Relaxed structures: I41/a SrMoO4(001) on I41/a SrZnF4(001)

1 cell of SrMoO4(001) on 1 of SrZnF4(001), with [100] along [100]; the film is strained by +0.7% and +0.7% in the plane and −0.8% along its normal. The learned potential PET-MAD placed the film on the substrate, for up to three pairs of terminations. DFT then relaxed up to 6 Å on each side of the interface, with the rest of the substrate held and the rest of the film rigid, and the same atoms of each slab alone.

The interface (28 F, 7 Mo, 28 O, 14 Sr and 7 Zn atoms), relaxed in r2SCAN+rVV10:
84
Lattice="5.4266 0 0 0 5.4266 0 0 0 53.76" pbc="T T F"
F 4.369 1.279 6.94
F 1.059 4.148 6.942
Zn 5.425 0 7.839
Sr 2.713 2.712 7.894
F 1.378 0.928 8.838
F 4.059 4.487 8.847
F 4.037 1.826 9.807
F 1.401 3.589 9.812
Zn 0 2.714 10.783
Sr 2.713 5.425 10.768
F 0.899 1.335 11.77
F 4.529 4.092 11.771
F 3.623 1.348 12.67
F 1.803 4.079 12.67
Sr 0 0 13.673
Zn 2.713 2.713 13.673
F 1.348 1.803 14.675
F 4.079 3.623 14.675
F 4.079 0.91 15.558
F 1.348 4.517 15.558
Zn 2.713 0 16.56
Sr 0 2.713 16.56
F 1.803 1.366 17.563
F 3.623 4.061 17.563
F 4.517 1.366 18.445
F 0.91 4.061 18.445
Zn 0 0 19.448
Sr 2.713 2.713 19.448
F 1.366 0.91 20.45
F 4.061 4.517 20.45
F 4.059 1.806 21.34
F 1.367 3.617 21.341
Sr 2.71 -0.001 22.345
Zn 5.425 2.712 22.338
F 0.889 1.34 23.337
F 4.532 4.087 23.332
F 3.597 1.34 24.243
F 1.821 4.085 24.243
Sr 5.419 5.422 25.235
Zn 2.704 2.709 25.251
F 1.277 1.87 26.225
F 4.137 3.542 26.221
O 3.937 0.792 27.187
O 1.472 4.616 27.184
Sr 5.415 2.705 28.172
Mo 2.703 5.418 28.175
O 1.915 1.257 29.142
O 3.487 4.15 29.142
O 4.644 1.258 30.145
O 0.757 4.15 30.145
Sr 2.699 2.703 31.118
Mo 5.412 5.416 31.122
O 1.258 0.758 32.093
O 4.138 4.648 32.09
O 4.158 1.915 33.084
O 1.237 3.49 33.081
Mo 5.413 2.701 34.067
Sr 2.7 5.414 34.065
O 0.777 1.448 35.05
O 4.625 3.955 35.048
O 3.491 1.449 36.034
O 1.912 3.954 36.033
Mo 2.7 2.701 37.017
Sr 5.413 5.416 37.018
O 1.446 1.915 38
O 3.949 3.492 38.003
O 3.95 0.777 38.983
O 1.445 4.629 38.986
Sr 5.413 2.7 39.967
Mo 2.7 5.414 39.969
O 1.912 1.242 40.95
O 3.491 4.161 40.952
O 4.644 1.251 41.949
O 0.759 4.15 41.951
Sr 2.7 2.701 42.929
Mo 5.413 5.414 42.927
O 1.255 0.782 43.889
O 4.146 4.619 43.889
O 4.12 1.849 44.9
O 1.284 3.552 44.907
Mo 5.415 2.697 45.819
Sr 2.703 5.412 45.828
O 0.825 1.511 46.801
O 4.574 3.877 46.804

The strained slab of I41/a SrMoO4(001) alone (7 Mo, 28 O and 7 Sr atoms), relaxed in r2SCAN+rVV10:
42
Lattice="5.4266 0 0 0 5.4266 0 0 0 33.6" pbc="T T F"
O 3.868 0.819 7.027
O 1.516 4.583 7.028
Sr 5.408 2.698 7.989
Mo 2.693 5.412 8.022
O 1.838 1.282 8.937
O 3.551 4.114 8.932
O 4.61 1.253 9.922
O 0.781 4.146 9.922
Sr 2.696 2.699 10.895
Mo 5.409 5.413 10.885
O 1.241 0.756 11.869
O 4.149 4.644 11.866
O 4.156 1.913 12.868
O 1.234 3.487 12.865
Sr 2.697 5.411 13.849
Mo 5.411 2.698 13.851
O 0.775 1.445 14.833
O 4.623 3.952 14.832
O 3.488 1.446 15.818
O 1.91 3.951 15.816
Mo 2.697 2.699 16.8
Sr 5.411 5.413 16.801
O 1.443 1.912 17.784
O 3.946 3.489 17.786
O 3.947 0.774 18.767
O 1.442 4.626 18.77
Sr 5.41 2.698 19.751
Mo 2.697 5.412 19.752
O 1.909 1.239 20.734
O 3.488 4.159 20.735
O 4.641 1.248 21.732
O 0.756 4.147 21.734
Sr 2.698 2.698 22.713
Mo 5.411 5.411 22.71
O 1.252 0.78 23.672
O 4.144 4.616 23.673
O 4.117 1.846 24.684
O 1.282 3.549 24.69
Mo 5.413 2.695 25.602
Sr 2.7 5.41 25.612
O 0.822 1.508 26.584
O 4.572 3.874 26.587
